Relaxed structures from a DFT study of these cases:
- the reaction O-H* + SiMe3(NMe2) → O-SiMe3* + HNMe2 (SiMe3(NMe2) = (dimethylamino)trimethylsilane) on wurtzite CoO(0001) with 5.7 bridging OH per nm² (a model of cobalt's native oxide)
- the reaction SiMe3(NMe2) → SiMe3* + NMe2* (SiMe3(NMe2) = (dimethylamino)trimethylsilane) on wurtzite CoO(0001) with 5.7 bridging OH per nm² (a model of cobalt's native oxide)
- (dimethylamino)trimethylsilane adsorbed on wurtzite CoO(0001) with 5.7 bridging OH per nm² (a model of cobalt's native oxide)

They can include metastable forms and reference structures, such as a clean host or a free molecule. Learned potentials proposed many of the starting structures, and made any amorphous part.

A slab (Co48H16O56), relaxed in r2SCAN+rVV10 with the first 40 atoms held:
120
Lattice="12.7368 0 0 -6.3684 11.0304 0 0 0 30" pbc="T T F"
H 1.754 0.906 6.001
H 8.122 0.905 6.001
H 0.161 3.662 6
H 6.529 3.664 6.001
H -1.429 6.42 6.001
H 4.937 6.42 6.001
H -3.023 9.176 6.001
H 3.343 9.178 6.001
O 1.616 0.842 6.953
O 7.983 0.842 6.953
O 4.662 0.851 7.036
O 11.029 0.853 7.035
O 0.023 3.598 6.952
O 3.07 3.609 7.035
O 6.391 3.6 6.953
O 9.437 3.61 7.036
O -1.568 6.356 6.953
O 1.477 6.366 7.036
O 4.799 6.357 6.953
O 7.845 6.368 7.035
O -3.161 9.113 6.953
O -0.115 9.124 7.035
O 3.206 9.114 6.953
O 6.253 9.126 7.036
Co -0.131 1.685 7.573
Co 6.238 1.686 7.574
Co -1.722 4.443 7.574
Co 4.645 4.444 7.574
Co -3.314 7.199 7.574
Co 3.053 7.201 7.574
Co -4.906 9.958 7.574
Co 1.46 9.959 7.574
Co 3.228 1.888 7.74
Co 9.595 1.89 7.74
Co 1.635 4.645 7.739
Co 8.002 4.647 7.74
Co 0.044 7.403 7.741
Co 6.411 7.405 7.74
Co -1.55 10.16 7.74
Co 4.818 10.162 7.739
O 6.336 1.772 9.515
O -0.075 1.888 9.508
O 4.743 4.547 9.512
O -1.667 4.624 9.522
O -3.27 7.419 9.518
O 3.149 7.378 9.55
O 1.574 10.036 9.524
O -4.842 10.201 9.497
O 3.232 1.798 9.7
O 9.489 1.917 9.682
O 1.637 4.57 9.707
O 7.941 4.658 9.696
O 0.035 7.274 9.698
O 6.345 7.383 9.682
O -1.571 10.054 9.7
O 4.749 10.166 9.7
Co 7.926 0.866 10.144
Co 6.343 3.624 10.126
Co 4.731 6.392 10.129
Co -1.692 6.47 10.145
Co 1.511 0.993 10.206
Co -0.066 3.715 10.181
Co -3.295 9.259 10.192
Co 11.102 1.014 10.328
Co 0.009 9.115 10.321
Co 3.171 9.191 10.272
Co 6.38 9.253 10.297
Co 4.807 0.867 10.382
Co 3.222 3.635 10.388
Co 9.526 3.752 10.392
Co 1.644 6.404 10.396
Co 7.945 6.503 10.375
O 6.416 3.411 12.026
O 4.766 6.2 12.038
O 8.056 0.604 12.055
O 1.452 1.095 12.101
O -0.139 3.775 12.096
O -1.791 6.544 12.063
O -3.426 9.376 12.1
O 6.394 9.2 12.243
O 11.013 1.147 12.269
O 3.365 9.201 12.301
O 4.921 0.758 12.366
O 3.293 3.54 12.375
O 9.471 3.804 12.385
O 1.74 6.351 12.401
O 7.907 6.534 12.366
O -0.018 8.965 12.364
Co 1.61 9.814 12.485
Co 6.566 1.666 12.832
Co 4.947 4.443 12.834
Co -1.633 4.756 12.842
Co 6.195 7.363 12.827
Co -3.25 7.574 12.837
Co 4.911 10.311 12.83
Co 3.182 1.631 12.857
Co 9.365 1.9 12.883
Co 1.579 4.41 12.878
Co 7.76 4.636 12.865
Co -0.051 7.066 12.869
Co 3.39 7.302 12.872
Co -1.71 9.924 12.91
Co -0.044 2.027 13.049
Co -4.886 10.347 13.035
O 12.552 0.149 14.109
O 7.917 1.997 14.219
O 6.323 4.753 14.234
O -0.65 5.781 14.24
O -2.263 8.57 14.25
O 2.714 0.357 14.284
O 1.005 3.207 14.336
O 4.813 7.499 14.265
H 7.781 2.738 14.82
H -0.06 5.27 14.807
H 6.187 5.513 14.811
H -1.657 8.057 14.796
H 1.644 2.763 14.903
H 4.808 8.243 14.875
H -3.024 10.936 14.856
H 12.67 0.088 15.059

A slab (C5Co48H31NO56Si), relaxed in r2SCAN+rVV10 with the first 40 atoms held:
142
Lattice="12.7368 0 0 -6.3684 11.0304 0 0 0 30" pbc="T T F"
H 1.754 0.906 6.001
H 8.122 0.905 6.001
H 0.161 3.662 6
H 6.529 3.664 6.001
H -1.429 6.42 6.001
H 4.937 6.42 6.001
H -3.023 9.176 6.001
H 3.343 9.178 6.001
O 1.616 0.842 6.953
O 7.983 0.842 6.953
O 4.662 0.851 7.036
O 11.029 0.853 7.035
O 0.023 3.598 6.952
O 3.07 3.609 7.035
O 6.391 3.6 6.953
O 9.437 3.61 7.036
O -1.568 6.356 6.953
O 1.477 6.366 7.036
O 4.799 6.357 6.953
O 7.845 6.368 7.035
O -3.161 9.113 6.953
O -0.115 9.124 7.035
O 3.206 9.114 6.953
O 6.253 9.126 7.036
Co -0.131 1.685 7.573
Co 6.238 1.686 7.574
Co -1.722 4.443 7.574
Co 4.645 4.444 7.574
Co -3.314 7.199 7.574
Co 3.053 7.201 7.574
Co -4.906 9.958 7.574
Co 1.46 9.959 7.574
Co 3.228 1.888 7.74
Co 9.595 1.89 7.74
Co 1.635 4.645 7.739
Co 8.002 4.647 7.74
Co 0.044 7.403 7.741
Co 6.411 7.405 7.74
Co -1.55 10.16 7.74
Co 4.818 10.162 7.739
O 6.357 1.752 9.534
O -0.04 1.921 9.488
O -1.685 4.613 9.523
O 4.739 4.581 9.519
O -3.276 7.428 9.508
O 3.115 7.388 9.538
O -4.821 10.212 9.492
O 1.575 10.057 9.561
O 3.238 1.813 9.692
O 9.439 1.877 9.714
O 1.631 4.592 9.707
O 7.922 4.654 9.69
O 0.034 7.277 9.693
O 6.319 7.371 9.681
O -1.557 10.035 9.687
O 4.773 10.154 9.674
Co 6.319 3.614 10.103
Co -1.692 6.478 10.116
Co 1.525 1 10.198
Co 11.134 1.007 10.217
Co -0.062 3.739 10.181
Co 4.681 6.43 10.175
Co -3.279 9.265 10.195
Co 4.797 0.845 10.348
Co 7.893 0.821 10.298
Co 7.937 6.511 10.337
Co 3.177 9.191 10.279
Co 6.4 9.247 10.264
Co 3.213 3.652 10.367
Co 9.504 3.744 10.359
Co 1.64 6.424 10.438
Co 0.028 9.116 10.369
O 6.404 3.447 12.021
O -1.841 6.524 12.028
O 1.455 1.12 12.087
O -0.16 3.792 12.094
O 4.648 6.324 12.089
O -3.39 9.388 12.101
O 11.092 1.159 12.152
O 6.475 9.213 12.21
O 3.452 9.262 12.206
O 7.954 0.632 12.321
O 4.845 0.712 12.32
O 7.909 6.55 12.327
O 0.054 8.975 12.337
O 3.266 3.556 12.355
O 9.401 3.775 12.382
O 1.715 6.374 12.431
Co 9.413 1.863 12.601
Co 4.89 4.523 12.704
Co 4.973 10.317 12.719
Co 6.414 1.683 12.823
Co -1.684 4.742 12.808
Co 7.728 4.685 12.802
Co -0.085 7.054 12.804
Co 6.202 7.394 12.771
Co -3.255 7.59 12.831
Co 3.16 1.652 12.868
Co 1.56 4.455 12.877
Co -1.624 9.862 12.865
Co -0.032 2.057 13.04
Co 1.745 9.779 13.006
Co -4.849 10.377 13.016
Co 3.35 7.432 13.171
O 12.534 0.194 14.066
O 6.242 4.831 14.198
O -0.755 5.755 14.214
O -2.262 8.58 14.248
O 2.685 0.4 14.314
O 0.996 3.24 14.339
O 5.079 7.385 14.381
H 9.166 1.037 14.592
N 2.269 8.703 14.597
O 6.376 2.405 14.746
H 6.266 3.427 14.664
H 6.01 5.637 14.69
H -0.156 5.236 14.766
H -1.679 8.064 14.816
H -3.005 10.944 14.796
H 1.643 2.794 14.897
H 9.373 2.809 14.89
H 0.528 7.526 14.86
H 3.987 9.898 14.947
H -0.035 0.088 15.006
H 5.221 8.082 15.027
C 9.104 1.844 15.341
C 1.335 7.973 15.442
C 3.207 9.363 15.5
H 0.307 10.634 15.734
Si 7.356 1.944 16.016
H 1.843 7.149 15.97
H 9.871 1.618 16.086
H 2.698 10.093 16.145
H 0.874 8.609 16.211
H 3.691 8.639 16.176
C 6.672 0.313 16.568
H 5.633 0.446 16.884
H 7.6 4.22 16.939
C 7.26 3.257 17.328
H 0.854 10.893 17.395
H 6.236 3.382 17.686
H 7.887 3.005 18.186

A slab (C3Co48H24O56Si), relaxed in r2SCAN+rVV10 with the first 40 atoms held:
132
Lattice="12.7368 0 0 -6.3684 11.0304 0 0 0 30" pbc="T T F"
H 1.754 0.906 6.001
H 8.122 0.905 6.001
H 0.161 3.662 6
H 6.529 3.664 6.001
H -1.429 6.42 6.001
H 4.937 6.42 6.001
H -3.023 9.176 6.001
H 3.343 9.178 6.001
O 1.616 0.842 6.953
O 7.983 0.842 6.953
O 4.662 0.851 7.036
O 11.029 0.853 7.035
O 0.023 3.598 6.952
O 3.07 3.609 7.035
O 6.391 3.6 6.953
O 9.437 3.61 7.036
O -1.568 6.356 6.953
O 1.477 6.366 7.036
O 4.799 6.357 6.953
O 7.845 6.368 7.035
O -3.161 9.113 6.953
O -0.115 9.124 7.035
O 3.206 9.114 6.953
O 6.253 9.126 7.036
Co -0.131 1.685 7.573
Co 6.238 1.686 7.574
Co -1.722 4.443 7.574
Co 4.645 4.444 7.574
Co -3.314 7.199 7.574
Co 3.053 7.201 7.574
Co -4.906 9.958 7.574
Co 1.46 9.959 7.574
Co 3.228 1.888 7.74
Co 9.595 1.89 7.74
Co 1.635 4.645 7.739
Co 8.002 4.647 7.74
Co 0.044 7.403 7.741
Co 6.411 7.405 7.74
Co -1.55 10.16 7.74
Co 4.818 10.162 7.739
O 6.338 1.777 9.517
O -0.081 1.895 9.52
O 4.773 4.541 9.508
O -1.662 4.647 9.518
O 3.169 7.297 9.514
O -3.264 7.406 9.507
O 1.577 10.06 9.512
O -4.864 10.168 9.509
O 3.242 1.79 9.697
O 9.544 1.921 9.706
O 1.651 4.55 9.708
O 7.963 4.677 9.703
O 0.064 7.318 9.702
O 6.363 7.432 9.701
O -1.527 10.086 9.701
O 4.76 10.199 9.702
Co 7.947 0.876 10.134
Co 1.525 0.982 10.139
Co 6.372 3.624 10.131
Co 4.772 6.384 10.134
Co -1.66 6.5 10.123
Co 3.174 9.144 10.138
Co -3.25 9.261 10.103
Co -0.069 3.737 10.155
Co 4.819 0.887 10.425
Co 11.126 1.011 10.404
Co 3.254 3.625 10.375
Co 9.543 3.766 10.402
Co 1.65 6.394 10.385
Co 7.948 6.524 10.395
Co 0.054 9.161 10.387
Co 6.344 9.281 10.383
O 8.032 0.677 12.037
O 6.482 3.429 12.033
O 4.858 6.183 12.037
O -1.745 6.593 12.036
O 3.253 8.938 12.041
O -3.332 9.333 12.01
O 1.441 1.054 12.051
O -0.144 3.827 12.092
O 4.852 0.82 12.418
O 11.083 1.079 12.413
O 3.36 3.543 12.356
O 9.518 3.833 12.406
O 1.706 6.308 12.39
O 7.903 6.586 12.392
O 0.111 9.081 12.381
O 6.287 9.335 12.377
Co 6.545 1.678 12.848
Co -0.01 2.037 12.832
Co 1.631 4.394 12.781
Co 5.008 4.436 12.846
Co -3.214 7.581 12.836
Co 1.784 9.961 12.849
Co -4.812 10.296 12.807
Co 9.359 1.916 12.879
Co 7.796 4.671 12.876
Co -1.612 4.838 12.863
Co -0.016 7.188 12.853
Co 3.386 7.193 12.853
Co 6.183 7.424 12.866
Co -1.627 9.947 12.872
Co 4.582 10.184 12.869
Co 3.102 1.687 13.038
O 1.303 2.917 14.142
O 2.584 0.169 14.21
O -0.694 5.955 14.25
O -2.24 8.624 14.228
O 7.927 1.981 14.259
O 6.37 4.743 14.265
O 4.762 7.489 14.262
O 3.16 10.262 14.258
H 7.784 2.738 14.838
H 6.226 5.506 14.836
H -1.652 8.117 14.799
H 4.625 8.242 14.847
H -3.214 10.651 14.762
H 3.017 11.021 14.836
H -0.13 5.58 14.931
H 1.789 5.723 15.464
H 3.265 4.793 15.638
Si 1.363 3.224 15.762
H -1.046 3.958 15.926
C 2.232 4.875 15.997
H -0.83 2.246 16.276
H 3.374 1.91 16.39
C -0.39 3.238 16.424
H 1.907 0.962 16.615
C 2.335 1.959 16.724
H 2.284 5.149 17.054
H -0.416 3.448 17.496
H 2.337 2.224 17.786

A slab (C3Co48H24O56Si), relaxed in r2SCAN+rVV10 with the first 40 atoms held:
132
Lattice="12.7368 0 0 -6.3684 11.0304 0 0 0 30" pbc="T T F"
H 1.754 0.906 6.001
H 8.122 0.905 6.001
H 0.161 3.662 6
H 6.529 3.664 6.001
H -1.429 6.42 6.001
H 4.937 6.42 6.001
H -3.023 9.176 6.001
H 3.343 9.178 6.001
O 1.616 0.842 6.953
O 7.983 0.842 6.953
O 4.662 0.851 7.036
O 11.029 0.853 7.035
O 0.023 3.598 6.952
O 3.07 3.609 7.035
O 6.391 3.6 6.953
O 9.437 3.61 7.036
O -1.568 6.356 6.953
O 1.477 6.366 7.036
O 4.799 6.357 6.953
O 7.845 6.368 7.035
O -3.161 9.113 6.953
O -0.115 9.124 7.035
O 3.206 9.114 6.953
O 6.253 9.126 7.036
Co -0.131 1.685 7.573
Co 6.238 1.686 7.574
Co -1.722 4.443 7.574
Co 4.645 4.444 7.574
Co -3.314 7.199 7.574
Co 3.053 7.201 7.574
Co -4.906 9.958 7.574
Co 1.46 9.959 7.574
Co 3.228 1.888 7.74
Co 9.595 1.89 7.74
Co 1.635 4.645 7.739
Co 8.002 4.647 7.74
Co 0.044 7.403 7.741
Co 6.411 7.405 7.74
Co -1.55 10.16 7.74
Co 4.818 10.162 7.739
O 6.351 1.779 9.514
O -0.08 1.897 9.517
O 4.76 4.532 9.514
O -1.669 4.653 9.513
O 3.169 7.295 9.514
O -3.269 7.409 9.508
O 1.579 10.056 9.512
O -4.864 10.177 9.512
O 3.241 1.791 9.705
O 9.548 1.921 9.705
O 1.658 4.549 9.704
O 7.956 4.677 9.703
O 0.066 7.311 9.701
O 6.356 7.432 9.701
O -1.526 10.074 9.699
O 4.763 10.2 9.702
Co 7.956 0.872 10.134
Co 6.366 3.625 10.133
Co -0.068 3.744 10.139
Co 4.769 6.378 10.134
Co -1.662 6.504 10.123
Co 3.179 9.142 10.136
Co -3.254 9.261 10.107
Co 1.518 0.989 10.152
Co 4.831 0.879 10.398
Co 11.13 1.013 10.406
Co 3.244 3.625 10.398
Co 9.54 3.768 10.397
Co 1.651 6.388 10.39
Co 7.943 6.524 10.394
Co 0.059 9.152 10.385
Co 6.346 9.282 10.384
O 8.05 0.673 12.037
O 6.461 3.425 12.036
O 4.855 6.173 12.037
O -1.752 6.604 12.034
O 3.267 8.939 12.038
O -3.336 9.344 12.016
O 1.428 1.085 12.072
O -0.146 3.844 12.06
O 4.899 0.791 12.392
O 11.094 1.082 12.411
O 3.317 3.531 12.395
O 9.506 3.834 12.397
O 1.715 6.302 12.39
O 7.9 6.586 12.391
O 0.127 9.066 12.38
O 6.295 9.335 12.381
Co -1.617 4.836 12.845
Co -3.221 7.584 12.836
Co 1.796 9.957 12.848
Co -4.816 10.311 12.811
Co 3.16 1.636 12.928
Co 6.57 1.679 12.851
Co 9.373 1.918 12.877
Co -0.024 2.078 12.866
Co 1.599 4.404 12.859
Co 4.986 4.429 12.854
Co 7.785 4.669 12.871
Co -0.012 7.172 12.854
Co 3.388 7.194 12.852
Co 6.181 7.42 12.867
Co -1.608 9.921 12.858
Co 4.591 10.19 12.872
O 2.597 0.214 14.196
O 1.047 3.09 14.25
O -0.679 5.921 14.23
O -2.241 8.625 14.227
O 7.945 1.987 14.26
O 6.362 4.74 14.261
O 4.763 7.489 14.262
O 3.169 10.257 14.259
H -3.195 10.697 14.744
H 7.796 2.743 14.839
H 6.222 5.497 14.84
H -1.656 8.121 14.804
H 4.627 8.249 14.839
H 3.03 11.012 14.842
H -0.11 5.498 14.879
H 3.746 3.773 15.604
H 3.739 2.005 15.662
Si 1.423 2.936 15.846
H 0.904 0.529 15.989
C 3.28 2.903 16.081
H -0.514 1.513 16.395
C 0.57 1.422 16.52
H 1.274 5.365 16.451
H -0.287 4.554 16.717
C 0.798 4.437 16.786
H 3.541 2.943 17.143
H 0.765 1.283 17.586
H 1.038 4.335 17.849

A slab (C5Co48H31NO56Si), relaxed in r2SCAN+rVV10 with the first 40 atoms held:
142
Lattice="12.7368 0 0 -6.3684 11.0304 0 0 0 30" pbc="T T F"
H 1.754 0.906 6.001
H 8.122 0.905 6.001
H 0.161 3.662 6
H 6.529 3.664 6.001
H -1.429 6.42 6.001
H 4.937 6.42 6.001
H -3.023 9.176 6.001
H 3.343 9.178 6.001
O 1.616 0.842 6.953
O 7.983 0.842 6.953
O 4.662 0.851 7.036
O 11.029 0.853 7.035
O 0.023 3.598 6.952
O 3.07 3.609 7.035
O 6.391 3.6 6.953
O 9.437 3.61 7.036
O -1.568 6.356 6.953
O 1.477 6.366 7.036
O 4.799 6.357 6.953
O 7.845 6.368 7.035
O -3.161 9.113 6.953
O -0.115 9.124 7.035
O 3.206 9.114 6.953
O 6.253 9.126 7.036
Co -0.131 1.685 7.573
Co 6.238 1.686 7.574
Co -1.722 4.443 7.574
Co 4.645 4.444 7.574
Co -3.314 7.199 7.574
Co 3.053 7.201 7.574
Co -4.906 9.958 7.574
Co 1.46 9.959 7.574
Co 3.228 1.888 7.74
Co 9.595 1.89 7.74
Co 1.635 4.645 7.739
Co 8.002 4.647 7.74
Co 0.044 7.403 7.741
Co 6.411 7.405 7.74
Co -1.55 10.16 7.74
Co 4.818 10.162 7.739
O 6.343 1.786 9.508
O -0.127 1.898 9.548
O -1.594 4.592 9.546
O 4.744 4.555 9.53
O 3.181 7.299 9.504
O -3.286 7.42 9.504
O 1.59 10.018 9.519
O -4.864 10.198 9.502
O 3.24 1.821 9.705
O 9.529 1.889 9.694
O 1.62 4.515 9.703
O 7.987 4.659 9.702
O -0.039 7.339 9.665
O 6.34 7.411 9.7
O -1.55 10.094 9.696
O 4.713 10.155 9.695
Co 7.938 0.842 10.108
Co 1.506 1.013 10.108
Co 6.364 3.641 10.099
Co -1.705 6.46 10.113
Co -3.267 9.267 10.106
Co 1.591 6.409 10.227
Co 4.743 6.389 10.209
Co -0.036 3.696 10.333
Co 3.164 9.1 10.254
Co 6.328 9.282 10.336
Co 4.821 0.895 10.386
Co 11.09 0.95 10.41
Co 3.221 3.652 10.419
Co 9.575 3.73 10.38
Co 7.934 6.512 10.373
Co 0.035 9.163 10.372
O 7.981 0.627 12.009
O 1.465 1.152 12.035
O 6.478 3.427 12.001
O -1.874 6.497 12.023
O -3.351 9.369 12.022
O 4.838 6.25 12.129
O 1.507 6.468 12.135
O 3.241 8.833 12.147
O 0.078 3.799 12.329
O 6.334 9.381 12.298
O 4.865 0.81 12.391
O 11.018 0.924 12.398
O 3.308 3.601 12.431
O 9.561 3.741 12.378
O 7.9 6.552 12.369
O 0.044 9.082 12.358
Co -4.825 10.364 12.736
Co 3.173 1.709 12.842
Co 6.551 1.679 12.824
Co 9.337 1.816 12.843
Co -0.121 1.946 12.802
Co 5.044 4.459 12.826
Co 7.857 4.63 12.815
Co -1.573 4.751 12.842
Co -0.16 7.184 12.782
Co 6.223 7.476 12.799
Co -3.257 7.589 12.825
Co 1.753 9.906 12.825
Co -1.641 9.939 12.862
Co 1.74 4.738 13.015
Co 3.242 7.063 13.021
Co 4.573 10.007 13.113
O 4.87 8.079 14.131
O 2.489 0.369 14.24
O 7.91 1.967 14.248
O 6.483 4.677 14.243
O -0.771 5.923 14.23
O -2.307 8.647 14.23
O 2.972 10.344 14.313
N 2.577 5.743 14.556
H 9.094 0.141 14.746
H 1.251 1.149 14.737
O 0.387 1.686 14.775
H 7.766 2.772 14.761
H 6.432 5.428 14.844
H -0.117 5.566 14.839
H 1.251 7.391 14.82
H -1.724 8.146 14.811
H -3.316 10.885 14.83
H 3.945 4.164 14.904
H 4.92 8.141 15.087
H 10.126 2.354 15.306
C 3.46 4.987 15.435
C 1.915 6.741 15.399
H -1.628 3.793 15.617
H 4.251 5.624 15.863
H 2.652 7.392 15.893
C 10.839 2.805 16.004
H 4.784 10.596 16.01
Si -0.406 1.728 16.249
H 1.316 6.275 16.202
H 2.905 4.552 16.279
H 6.39 10.375 16.729
C 5.504 11.017 16.72
H 10.309 2.955 16.948
H 0.988 3.509 17.247
H 1.705 1.924 17.536
C 0.76 2.471 17.498
H 5.054 10.975 17.715
H 0.329 2.457 18.502
